Relaxed crystal structures

ScInP2 (P3m1), relaxed in r2SCAN+rVV10:
{"group": "P3m1", "cell": {"a": 3.948, "c": 6.634}, "sites": [["Sc", "1a", 0, 0, 0], ["P", "1b", "1/3", "2/3", 0.1806], ["In", "1b", "1/3", "2/3", 0.5503], ["P", "1c", "2/3", "1/3", 0.7368]]}

Na3In2P3 (Cmc21), relaxed in r2SCAN+rVV10:
{"group": "Cmc2_1", "cell": {"a": 13.788, "b": 7.605, "c": 6.906}, "sites": [["In", "8b", 0.165, 0.8598, 0], ["P", "8b", 0.1916, 0.8271, 0.3716], ["P", "4a", 0, 0.7213, 0.914], ["Na", "4a", 0, 0.155, 1.0077], ["Na", "8b", 0.1267, 0.4871, 0.1816]]}

FeIn15P16 (I-43m), relaxed in r2SCAN+rVV10:
{"group": "I-43m", "cell": {"a": 11.708}, "sites": [["Fe", "2a", 0, 0, 0], ["In", "6b", 0, 0.5, 0.5], ["In", "24g", 0.2474, 0.2474, 1.0004], ["P", "8c", 0.1163, 0.1163, 0.1163], ["P", "24g", 0.374, 0.374, 0.1247]]}

VIn15P16 (I-43m), relaxed in r2SCAN+rVV10:
{"group": "I-43m", "cell": {"a": 11.721}, "sites": [["V", "2a", 0, 0, 0], ["In", "6b", 0, 0.5, 0.5], ["In", "24g", 0.2481, 0.2481, 0.0003], ["P", "8c", 0.1179, 0.1179, 0.1179], ["P", "24g", 0.3742, 0.3742, 0.1248]]}
